Relaxed surfaces of GaVClI2 (Cmcm)

Miller indices refer to the conventional cell with roughly a = 4.1 Å, b = 14.3 Å, c = 9.8 Å. A slab's termination, or an adsorbate's site, needn't be the most stable one. Unless it was free, the lattice is the bulk crystal's, which may come from another functional.

A (010) slab (4 Cl, 4 Ga, 8 I and 4 V atoms, net moment 12 μB), relaxed in r2SCAN+rVV10:
20
Lattice="4.1057 0 0 0 9.8012 0 0 0 27.5259" pbc="T T F"
Ga 0 7.351 7.452
I 0 0.524 8.333
I 0 4.376 8.333
Cl 2.053 7.351 9.396
V 2.053 0.029 10.203
V 2.053 4.872 10.203
Cl 2.053 2.45 11.045
I 0 5.417 12.07
I 0 9.285 12.07
Ga 0 2.45 13.151
Ga 2.053 7.351 14.375
I 2.053 0.516 15.456
I 2.053 4.384 15.456
Cl 0 7.351 16.481
V 0 4.93 17.323
V 0 9.772 17.323
Cl 0 2.45 18.13
I 2.053 5.425 19.193
I 2.053 9.277 19.193
Ga 2.053 2.45 20.074

A (041) slab (8 Cl, 8 Ga, 16 I and 8 V atoms, net moment 24 μB), relaxed in r2SCAN+rVV10 with the first 20 atoms held:
40
Lattice="4.1057 0 0 2.0529 20.855 0 0 0 29.7798" pbc="T T F"
Cl 4.106 7.446 12.502
I 2.053 10.597 12.463
Cl 4.106 2.274 12.618
V 4.106 4.86 12.56
I 4.106 19.978 12.657
Ga 4.106 13.201 13.994
I 4.106 16.359 13.971
V 4.106 0.254 14.233
I 2.053 5.004 14.494
Ga 2.053 8.161 14.471
I 2.053 1.385 15.809
Cl 2.053 19.088 15.847
V 2.053 16.503 15.906
I 4.106 10.765 16.003
Cl 2.053 13.917 15.964
Ga 4.106 3.989 17.34
I 4.106 7.146 17.317
V 2.053 11.896 17.578
I 4.106 16.646 17.84
Ga 4.106 19.804 17.817
I 2.053 14.042 7.338
Ga 2.053 10.928 7.462
I 2.053 8.355 9.285
Cl 4.106 11.505 9.299
V 4.106 14.095 9.288
Cl 4.106 16.558 9.29
I 2.053 4.713 10.625
Ga 2.053 1.634 10.776
V 4.106 9.446 10.884
Ga 2.053 17.189 10.976
I 2.053 14.191 11.246
Cl 2.053 4.72 19.242
Cl 2.053 9.849 19.19
I 4.106 13.001 19.172
V 2.053 7.276 19.266
I 4.106 1.473 19.489
V 2.053 2.896 20.893
Ga 4.106 10.505 21.016
I 4.106 7.369 21.193
I 4.106 3.613 22.62

A (021) slab (4 Cl, 4 Ga, 8 I and 4 V atoms, net moment 12 μB), relaxed in r2SCAN+rVV10 with the first 6 atoms held:
20
Lattice="4.1057 0 0 2.0529 12.1137 0 0 0 26.2213" pbc="T T F"
V 4.106 4.402 11.979
I 4.106 11.878 13.04
I 2.053 5.924 13.181
Ga 4.106 8.85 13.934
Cl 4.106 2.906 14.089
V 4.106 0.437 14.859
I 2.053 7.86 7.319
Ga 2.053 4.914 8.25
Cl 4.106 10.803 8.525
V 4.106 8.434 9.187
Cl 4.106 5.941 9.884
Ga 2.053 11.89 9.972
I 2.053 2.915 10.732
I 2.053 9.053 11.047
Cl 2.053 10.085 15.552
Ga 2.053 4.043 15.75
I 2.053 1.061 16.696
I 4.106 7.01 16.677
V 2.053 8.766 17.634
I 4.106 9.938 19.092

A (001) slab (4 Cl, 4 Ga, 8 I and 4 V atoms, net moment 12 μB), relaxed in r2SCAN+rVV10 with the first 10 atoms held:
20
Lattice="4.1057 0 0 2.0529 7.1189 0 0 0 32.2371" pbc="T T F"
I 4.106 5.252 12.181
V 0 0 12.706
I 2.053 1.867 13.231
Ga 4.106 4.195 15.156
Cl 2.053 6.291 15.156
I 2.053 1.867 17.081
V 0 0 17.606
I 4.106 5.252 18.131
Cl 4.106 0.828 20.057
Ga 2.053 2.924 20.057
I 2.053 1.609 7.21
V 2.053 6.998 8.087
I 4.106 5.074 8.17
Ga 2.053 2.975 10.165
Cl 4.106 0.841 10.327
I 4.106 5.213 21.949
V 2.053 7.109 22.474
I 2.053 1.848 23.093
Cl 2.053 6.301 24.804
Ga 4.106 4.503 24.866

A (011) slab (6 Cl, 6 Ga, 12 I and 6 V atoms, net moment 18 μB), relaxed in r2SCAN+rVV10:
30
Lattice="4.1057 0 0 0 17.2851 0 0 0 25.731" pbc="T T F"
I 2.053 10.631 7.342
Cl 0 13.796 7.485
I 0 1.335 7.987
Ga 2.053 15.337 8.407
V 0 11.786 8.909
V 2.053 2.937 9.006
Ga 2.053 8.098 9.164
I 0 4.888 9.301
Cl 0 9.682 10.405
I 2.053 13.023 10.452
I 0 16.396 11.332
Cl 2.053 2.382 11.401
I 2.053 7.132 12.179
Ga 0 4.093 12.592
V 2.053 0.306 12.866
V 0 8.949 12.866
Ga 0 13.805 13.139
I 2.053 10.765 13.552
Cl 2.053 15.516 14.33
I 0 1.502 14.399
I 2.053 4.874 15.279
Cl 0 8.215 15.326
I 0 13.009 16.43
Ga 2.053 9.8 16.567
V 2.053 14.961 16.725
V 0 6.112 16.822
Ga 2.053 2.561 17.324
I 0 16.563 17.744
Cl 0 4.101 18.246
I 2.053 7.266 18.389

A (001) slab (8 Cl, 8 Ga, 16 I and 8 V atoms, net moment 24 μB), relaxed in r2SCAN+rVV10:
40
Lattice="4.1057 0 0 0 14.2377 0 0 0 34.1624" pbc="T T F"
Cl 2.053 8.032 7.45
Ga 0 9.795 7.389
I 0 5.377 9.122
I 2.053 12.497 9.118
V 2.053 7.198 9.783
V 0 0.006 10.007
I 2.053 1.914 10.07
I 0 9.109 10.307
Ga 0 4.209 11.97
Cl 2.053 6.306 12.179
Ga 2.053 11.234 12.259
Cl 0 13.333 12.276
I 2.053 1.811 14.068
I 0 8.975 14.129
V 2.053 7.088 14.624
V 0 14.21 14.681
I 0 5.218 15.108
I 2.053 12.331 15.197
Ga 2.053 2.911 17.009
Cl 0 0.807 17.089
Cl 2.053 7.926 17.074
Ga 0 10.03 17.153
I 0 5.213 18.966
I 2.053 12.337 19.055
V 2.053 7.091 19.482
V 0 14.206 19.539
I 2.053 1.856 20.033
I 0 8.929 20.094
Ga 0 4.115 21.903
Cl 2.053 6.214 21.887
Cl 0 13.425 21.983
Ga 2.053 11.327 22.193
I 2.053 1.99 23.855
I 0 9.033 24.092
V 2.053 7.125 24.155
V 0 0.079 24.38
I 0 5.378 25.044
I 2.053 12.496 25.04
Cl 0 0.914 26.713
Ga 2.053 2.676 26.773

A (010) slab (6 Cl, 6 Ga, 12 I and 6 V atoms, net moment 18 μB), relaxed in r2SCAN+rVV10 with the first 12 atoms held:
30
Lattice="4.1057 0 0 0 9.8012 0 0 0 34.6448" pbc="T T F"
Ga 0 2.45 13.127
Ga 2.053 7.351 14.399
I 2.053 0.525 15.455
I 2.053 4.376 15.455
Cl 0 7.351 16.495
V 0 0 17.322
V 0 4.901 17.322
Cl 0 2.45 18.15
I 2.053 5.426 19.19
I 2.053 9.276 19.19
Ga 2.053 2.45 20.246
Ga 0 7.351 21.518
Ga 0 7.351 7.452
I 0 0.524 8.333
I 0 4.376 8.333
Cl 2.053 7.351 9.396
V 2.053 0.029 10.203
V 2.053 4.872 10.203
Cl 2.053 2.45 11.045
I 0 5.417 12.07
I 0 9.285 12.07
I 0 0.516 22.575
I 0 4.384 22.575
Cl 2.053 7.351 23.6
V 2.053 4.93 24.442
V 2.053 9.772 24.442
Cl 2.053 2.45 25.249
I 0 5.425 26.312
I 0 9.277 26.312
Ga 0 2.45 27.193
